Relaxed surfaces of YCo3Ni2 (Cmmm)

Miller indices refer to the conventional cell with roughly a = 4.9 Å, b = 8.5 Å, c = 3.9 Å. A slab's termination, or an adsorbate's site, needn't be the most stable one. Unless it was free, the lattice is the bulk crystal's, which may come from another functional.

A (110) slab (9 Co, 6 Ni and 3 Y atoms, net moment 17.4 μB), relaxed in r2SCAN with the first 6 atoms held:
18
Lattice="3.9229 0 0 0 4.8498 0 0 0 26.7182" pbc="T T F"
Co 0 0.158 11.952
Ni 1.961 1.492 12.615
Co 1.961 3.917 12.615
Co 0 2.826 13.277
Y 0 0.373 14.766
Ni 1.961 2.798 14.766
Co 0 2.598 7.723
Co 1.961 1.337 8.318
Ni 1.961 3.706 8.461
Co 0 0.177 8.77
Y 0 2.577 10.45
Ni 1.961 0.241 10.47
Co 0 2.785 16.289
Co 1.961 1.683 16.92
Ni 1.961 4.097 16.91
Co 0 0.575 17.564
Ni 1.961 0.556 18.959
Y 0 3.023 19.033

A (010) slab (9 Co, 6 Ni and 3 Y atoms, net moment 17.5 μB), relaxed in r2SCAN with the first 6 atoms held:
18
Lattice="3.9229 0 0 0 5.033 0 0 0 26.4614" pbc="T T F"
Co 0 2.516 11.796
Ni 1.961 1.258 12.593
Ni 1.961 3.775 12.593
Co 0 0 13.389
Co 1.961 0 14.666
Y 0 2.516 14.666
Co 0 0 7.812
Ni 1.961 1.181 8.529
Ni 1.961 3.852 8.529
Co 0 2.516 8.893
Y 0 0 10.507
Co 1.961 2.516 10.492
Co 0 0 15.925
Ni 1.961 1.21 16.777
Ni 1.961 3.823 16.777
Co 0 2.516 17.56
Y 0 0 18.702
Co 1.961 2.516 18.723

A (201) slab (30 Co, 20 Ni and 10 Y atoms, net moment 57.5 μB), relaxed in r2SCAN with the first 14 atoms held:
60
Lattice="8.2917 0 0 0 9.3214 0 0 0 25.8907" pbc="T T F"
Co 4.146 2.235 11.886
Co 0 6.896 11.886
Ni 2.073 1.556 12.945
Ni 6.219 1.556 12.945
Y 0 3.886 12.945
Co 2.87 3.886 12.945
Co 5.422 3.886 12.945
Ni 2.073 6.217 12.945
Ni 6.219 6.217 12.945
Co 1.276 8.547 12.945
Y 4.146 8.547 12.945
Co 7.016 8.547 12.945
Co 0 0.877 14.004
Co 4.146 5.537 14.004
Co 0 0.336 7.717
Co 1.266 1.94 8.767
Co 7.026 1.94 8.767
Y 4.146 2.108 8.762
Ni 2.129 4.324 8.846
Ni 6.163 4.324 8.846
Co 2.915 6.544 8.763
Co 5.377 6.544 8.763
Y 0 6.753 8.783
Ni 1.968 8.92 8.797
Ni 6.323 8.92 8.797
Co 0 3.659 9.717
Co 4.146 8.326 9.662
Co 2.897 0.589 10.804
Co 5.394 0.589 10.804
Co 1.258 5.238 10.85
Co 7.033 5.238 10.85
Ni 2.104 7.552 10.828
Ni 6.188 7.552 10.828
Y 0 0.618 10.853
Ni 2.045 2.9 10.858
Ni 6.247 2.9 10.858
Y 4.146 5.286 10.871
Ni 2.101 0.212 15.033
Ni 6.191 0.212 15.033
Y 4.146 2.495 15.037
Y 0 7.147 15.02
Co 2.887 7.196 15.041
Co 5.404 7.196 15.041
Co 1.248 2.523 15.087
Co 7.043 2.523 15.087
Ni 2.042 4.881 15.063
Ni 6.25 4.881 15.063
Co 0 4.108 16.228
Co 4.146 8.774 16.173
Ni 2.017 8.109 17.045
Ni 6.275 8.109 17.045
Y 0 1.005 17.129
Co 2.88 1.172 17.124
Co 5.412 1.172 17.124
Ni 2.177 3.513 17.094
Ni 6.114 3.513 17.094
Y 4.146 5.681 17.108
Co 1.231 5.89 17.128
Co 7.061 5.89 17.128
Co 4.146 2.776 18.174

A (221) slab (36 Co, 24 Ni and 12 Y atoms, net moment 69.4 μB), relaxed in r2SCAN:
72
Lattice="4.8498 0 0 0.3732 17.8961 0 0 0 26.6173" pbc="T T F"
Y 0.384 17.616 7.888
Co 0.182 4.746 8.352
Co 2.926 13.834 8.426
Co 1.411 2.732 8.579
Co 4.043 11.726 8.648
Ni 3.787 2.701 8.713
Ni 0.277 7.073 8.717
Ni 1.546 11.8 8.681
Ni 2.893 16.145 8.725
Co 0.389 9.639 8.941
Co 2.446 0.704 9.008
Y 2.638 5.473 9.544
Y 0.517 14.333 9.633
Co 2.779 10.211 9.876
Co 0.351 1.316 10.08
Co 3.961 8.263 10.387
Ni 0.266 3.775 10.493
Ni 1.551 8.221 10.483
Ni 2.905 12.702 10.526
Co 1.715 17.147 10.543
Ni 4.153 17.218 10.534
Co 0.183 6.228 10.898
Co 2.947 15.171 10.914
Y 2.758 2.047 11.424
Y 0.371 10.959 11.363
Co 2.943 6.877 12.008
Co 0.466 15.796 12.07
Ni 1.536 4.851 12.329
Ni 2.837 9.33 12.287
Ni 0.2 0.364 12.379
Co 3.936 4.774 12.377
Ni 4.129 13.729 12.424
Co 1.694 13.796 12.392
Co 2.729 11.745 12.73
Co 0.349 2.813 12.763
Y 0.494 7.584 13.268
Y 2.864 16.519 13.349
Co 2.636 3.393 13.854
Co 0.629 12.357 13.887
Co 3.899 1.432 14.241
Ni 2.785 5.842 14.238
Co 1.664 10.306 14.226
Ni 4.078 10.373 14.194
Ni 1.449 1.355 14.288
Ni 0.521 14.772 14.331
Co 2.892 8.306 14.547
Co 0.414 17.226 14.609
Y 0.227 4.159 15.194
Y 2.987 13.143 15.254
Co 0.411 8.931 15.703
Co 3.175 17.874 15.719
Ni 2.719 2.431 16.125
Ni 4.054 6.884 16.083
Co 1.643 6.956 16.074
Ni 0.453 11.4 16.092
Ni 1.806 15.881 16.135
Co 4.247 15.839 16.23
Co 2.634 4.89 16.538
Co 0.579 13.892 16.741
Y 2.841 9.769 16.984
Y 0.347 0.733 17.074
Co 0.539 5.502 17.61
Co 2.969 14.463 17.676
Ni 4.048 3.506 17.904
Ni 0.465 7.957 17.892
Ni 1.812 12.303 17.936
Ni 3.081 17.029 17.9
Co 1.573 3.474 18.038
Co 4.165 12.376 17.969
Co 0.432 10.268 18.191
Co 2.803 1.46 18.265
Y 2.974 6.486 18.73

A (131) slab (30 Co, 20 Ni and 10 Y atoms, net moment 58 μB), relaxed in r2SCAN:
60
Lattice="8.6129 0 0 0.2101 9.2214 0 0 0 25.6063" pbc="T T F"
Ni 8.423 0.388 7.931
Y 4.225 2.238 8.73
Co 7.084 2.153 8.672
Co 2.971 6.69 8.697
Co 5.538 6.678 8.73
Y 8.531 6.816 8.708
Co 2.151 9.032 8.667
Ni 6.503 9.032 8.746
Co 1.229 2.083 8.77
Ni 2.065 4.495 8.81
Co 6.365 4.524 8.78
Ni 4.265 8.476 9.623
Ni 8.498 3.832 9.657
Co 2.609 0.932 10.563
Co 1.986 3.142 10.742
Ni 6.268 3.128 10.733
Co 7.123 5.458 10.716
Ni 2.056 7.711 10.688
Co 6.368 7.693 10.695
Co 5.55 0.776 10.783
Y 8.399 0.818 10.782
Y 4.224 5.439 10.831
Co 1.274 5.384 10.853
Ni 4.103 2.506 11.766
Ni 8.497 7.14 11.758
Co 2.568 4.188 12.73
Y 4.165 8.787 12.711
Co 6.934 8.786 12.698
Ni 1.891 1.824 12.803
Co 6.197 1.824 12.803
Co 1.996 6.435 12.803
Ni 6.302 6.435 12.803
Co 5.67 4.083 12.908
Y 8.439 4.082 12.895
Co 1.423 8.682 12.877
Ni 8.291 1.143 13.84
Ni 4.107 5.73 13.848
Y 3.995 2.831 14.824
Co 6.844 2.872 14.823
Y 8.381 7.431 14.776
Co 2.717 7.486 14.754
Co 1.795 0.507 14.864
Ni 6.126 0.521 14.874
Ni 1.935 5.159 14.918
Co 6.236 5.177 14.911
Co 5.481 7.412 14.89
Co 1.172 2.716 15.043
Ni 4.106 9.038 15.949
Ni 8.339 4.394 15.984
Co 2.552 1.566 16.837
Co 6.239 8.346 16.826
Ni 1.926 8.375 16.797
Y 8.169 1.411 16.876
Co 5.31 1.496 16.934
Co 1.84 3.838 16.94
Ni 6.102 3.838 16.86
Y 4.073 6.054 16.899
Co 1.02 6.18 16.909
Co 7.066 6.192 16.876
Ni 3.971 3.26 17.675

A (100) slab (30 Co, 20 Ni and 10 Y atoms, net moment 56.9 μB), relaxed in r2SCAN with the first 16 atoms held:
60
Lattice="7.8458 0 0 0 8.2917 0 0 0 27.8824" pbc="T T F"
Ni 1.961 2.073 12.683
Ni 5.884 2.073 12.683
Ni 1.961 6.219 12.683
Ni 5.884 6.219 12.683
Co 1.961 0 13.941
Co 5.884 0 13.941
Co 0 1.276 13.941
Co 3.923 1.276 13.941
Y 0 4.146 13.941
Y 3.923 4.146 13.941
Co 0 7.016 13.941
Co 3.923 7.016 13.941
Ni 1.961 2.073 15.199
Ni 5.884 2.073 15.199
Ni 1.961 6.219 15.199
Ni 5.884 6.219 15.199
Ni 1.961 2.13 7.871
Ni 1.961 6.161 7.871
Co 1.961 0 8.941
Y 0.104 4.146 8.906
Y 3.819 4.146 8.906
Co 5.884 0 8.978
Co 0.003 1.265 8.986
Co 3.92 1.265 8.986
Co 0.003 7.027 8.986
Co 3.92 7.027 8.986
Ni 5.884 2.079 10.135
Ni 5.884 6.213 10.135
Ni 1.961 2.07 10.214
Ni 1.961 6.222 10.214
Y 3.939 0 11.432
Y 7.83 0 11.432
Co 3.926 2.892 11.398
Co 7.842 2.892 11.398
Co 1.961 4.146 11.443
Co 5.884 4.146 11.387
Co 3.926 5.4 11.398
Co 7.842 5.4 11.398
Co 5.884 4.146 16.439
Y 0.016 0 16.45
Y 3.907 0 16.45
Co 0.003 2.892 16.485
Co 3.919 2.892 16.485
Co 1.961 4.146 16.496
Co 0.003 5.4 16.485
Co 3.919 5.4 16.485
Ni 1.961 2.079 17.747
Ni 5.884 2.07 17.668
Ni 1.961 6.213 17.747
Ni 5.884 6.222 17.668
Co 1.961 0 18.904
Co 5.884 0 18.941
Co 3.926 1.265 18.896
Co 7.843 1.265 18.896
Co 3.926 7.027 18.896
Co 7.843 7.027 18.896
Y 4.027 4.146 18.977
Y 7.742 4.146 18.977
Ni 5.884 2.13 20.011
Ni 5.884 6.161 20.011

A (041) slab (36 Co, 24 Ni and 12 Y atoms, net moment 69.7 μB), relaxed in r2SCAN with the first 26 atoms held:
72
Lattice="5.033 0 0 0 17.7477 0 0 0 26.2967" pbc="T T F"
Y 2.516 1.937 11.316
Y 0 10.811 11.316
Co 2.516 6.746 12.02
Co 0 15.62 12.02
Co 0 0.203 12.232
Ni 1.258 4.64 12.232
Ni 3.775 4.64 12.232
Co 2.516 9.077 12.232
Ni 1.258 13.513 12.232
Ni 3.775 13.513 12.232
Co 0 2.533 12.444
Co 2.516 11.407 12.444
Y 0 7.342 13.148
Y 2.516 16.216 13.148
Co 2.516 3.278 13.853
Co 0 12.151 13.853
Ni 1.258 1.171 14.065
Ni 3.775 1.171 14.065
Co 2.516 5.608 14.065
Ni 1.258 10.045 14.065
Ni 3.775 10.045 14.065
Co 0 14.482 14.065
Co 2.516 7.939 14.277
Co 0 16.812 14.277
Y 0 3.874 14.981
Y 2.516 12.748 14.981
Y 0 17.731 7.784
Co 0 4.69 8.406
Co 2.516 13.648 8.397
Ni 1.29 2.653 8.619
Ni 3.743 2.653 8.619
Co 0 7.038 8.577
Co 2.516 16.017 8.596
Ni 1.197 11.623 8.661
Ni 3.836 11.623 8.661
Co 2.516 0.635 8.862
Co 0 9.533 8.916
Y 2.516 5.303 9.521
Y 0 14.178 9.541
Co 2.516 10.048 9.906
Co 0 1.294 10.157
Co 0 3.609 10.416
Ni 1.261 8.057 10.365
Ni 3.772 8.057 10.365
Co 2.516 12.471 10.414
Ni 1.222 16.938 10.355
Ni 3.811 16.938 10.355
Co 0 5.94 10.561
Co 2.516 14.821 10.555
Co 0 8.738 15.741
Co 2.516 17.619 15.736
Co 2.516 2.202 15.881
Ni 1.294 6.62 15.942
Ni 3.739 6.62 15.942
Co 0 11.088 15.882
Ni 1.256 15.501 15.931
Ni 3.777 15.501 15.931
Co 2.516 4.517 16.14
Co 0 13.51 16.391
Y 0 0.508 16.776
Y 2.516 9.381 16.756
Co 0 5.175 17.434
Co 2.516 14.026 17.381
Ni 1.32 11.936 17.635
Ni 3.713 11.936 17.635
Ni 1.227 3.158 17.677
Ni 3.806 3.158 17.677
Co 0 7.542 17.7
Co 2.516 16.521 17.719
Co 2.516 1.121 17.891
Co 0 9.91 17.9
Y 2.516 5.827 18.512

A (130) slab (15 Co, 10 Ni and 5 Y atoms, net moment 28.8 μB), relaxed in r2SCAN with the first 12 atoms held:
30
Lattice="3.9229 0 0 0 8.6129 0 0 0 26.2945" pbc="T T F"
Ni 1.961 2.521 11.377
Co 1.961 6.827 11.377
Co 0 6.213 12.495
Y 0 0.42 12.588
Ni 1.961 4.727 12.588
Co 0 3.24 12.681
Co 1.961 2.626 13.799
Ni 1.961 6.933 13.799
Co 0 2.012 14.918
Ni 1.961 0.525 15.011
Y 0 4.832 15.011
Co 0 7.652 15.103
Co 0 5.845 7.803
Y 0 0.121 7.898
Co 0 3.215 7.89
Ni 1.961 4.568 7.936
Co 1.961 2.392 8.882
Ni 1.961 6.76 8.9
Co 0 1.82 9.987
Ni 1.961 0.326 10.141
Y 0 4.603 10.244
Co 0 7.432 10.287
Co 1.961 7.015 16.225
Ni 1.961 2.641 16.256
Y 0 0.559 17.439
Ni 1.961 4.882 17.417
Co 0 6.222 17.448
Co 0 3.508 17.514
Ni 1.961 7.031 18.519
Co 1.961 2.793 18.573

A (110) slab (36 Co, 24 Ni and 12 Y atoms, net moment 70.2 μB), relaxed in r2SCAN:
72
Lattice="4.8498 0 0 0 15.6916 0 0 0 28.2072" pbc="T T F"
Ni 2.513 9.986 7.834
Y 0.036 11.752 7.788
Ni 2.514 13.703 7.847
Y 0.016 15.542 7.846
Co 2.593 3.92 9.117
Co 2.581 7.878 9.101
Co 2.476 11.794 9.298
Co 2.498 15.671 9.282
Co 1.338 1.946 9.727
Ni 3.73 1.92 9.817
Co 1.321 5.895 9.764
Co 1.318 9.797 9.805
Ni 3.665 5.885 9.888
Ni 3.748 9.845 9.878
Co 1.335 13.728 9.883
Ni 3.783 13.72 9.916
Co 0.142 3.917 10.1
Co 0.133 7.836 10.159
Co 0.256 0.017 10.518
Co 0.244 11.759 10.516
Y 2.55 3.913 11.831
Ni 0.198 2.01 11.912
Ni 0.216 5.879 11.886
Y 2.545 7.852 11.86
Y 2.643 0.002 12.035
Ni 0.181 9.777 11.963
Ni 0.221 13.73 12.025
Y 2.631 11.762 12.064
Co 0.12 3.933 13.377
Co 0.114 7.834 13.392
Co 0.194 0.008 13.496
Co 0.183 11.76 13.522
Ni 1.477 5.885 14.037
Co 3.887 5.885 14.036
Ni 1.499 1.96 14.08
Co 3.921 1.959 14.082
Ni 1.486 9.806 14.127
Co 3.914 9.804 14.125
Ni 1.508 13.731 14.17
Co 3.947 13.73 14.171
Co 2.802 3.914 14.685
Co 2.791 7.853 14.711
Co 2.865 11.779 14.831
Co 2.871 15.68 14.815
Y 0.354 3.916 16.143
Ni 2.803 1.931 16.245
Ni 2.764 5.885 16.182
Y 0.341 7.847 16.172
Y 0.44 0.006 16.348
Ni 2.787 9.856 16.296
Ni 2.769 13.725 16.322
Y 0.435 11.759 16.376
Co 2.741 3.913 17.691
Co 2.729 7.863 17.689
Co 2.852 15.681 18.048
Co 2.843 11.763 18.107
Ni 4.086 1.999 18.329
Co 1.649 5.882 18.324
Ni 4.052 5.874 18.291
Ni 4.169 13.731 18.319
Co 1.667 1.951 18.402
Ni 4.105 9.765 18.39
Co 1.663 13.74 18.443
Co 1.647 9.792 18.48
Co 0.509 3.948 18.91
Co 0.486 7.825 18.925
Co 0.404 0.032 19.106
Co 0.392 11.765 19.091
Ni 0.472 2.14 20.373
Y 2.949 3.906 20.42
Ni 0.47 5.857 20.361
Y 2.968 7.696 20.361
